Relaxed surfaces of ThK2Ti2O7 (Cmc21)

Miller indices refer to the conventional cell with roughly a = 21.6 Å, b = 5.4 Å, c = 5.4 Å. A slab's termination, or an adsorbate's site, needn't be the most stable one. Unless it was free, the lattice is the bulk crystal's, which may come from another functional.

A (100) slab (4 K, 14 O, 2 Th and 4 Ti atoms), relaxed in r2SCAN:
24
Lattice="5.4401 0 0 0 5.4522 0 0 0 24.1248" pbc="T T F"
K 4.145 2.713 7.818
K 1.295 5.439 7.818
O 1.525 2.696 8.142
O 3.915 5.423 8.142
Ti 1.342 2.708 9.873
Ti 4.099 5.434 9.873
O 5.216 1.607 10.039
O 0.224 4.333 10.039
O 2.563 1.23 10.489
O 2.877 3.956 10.489
O 4.469 0.114 12.062
Th 4.098 2.54 12.062
O 0.971 2.84 12.062
Th 1.342 5.266 12.062
O 2.563 1.23 13.635
O 2.877 3.956 13.635
O 5.216 1.607 14.085
O 0.224 4.333 14.085
Ti 1.342 2.708 14.251
Ti 4.099 5.434 14.251
O 1.525 2.696 15.983
O 3.915 5.423 15.983
K 4.145 2.713 16.306
K 1.295 5.439 16.306
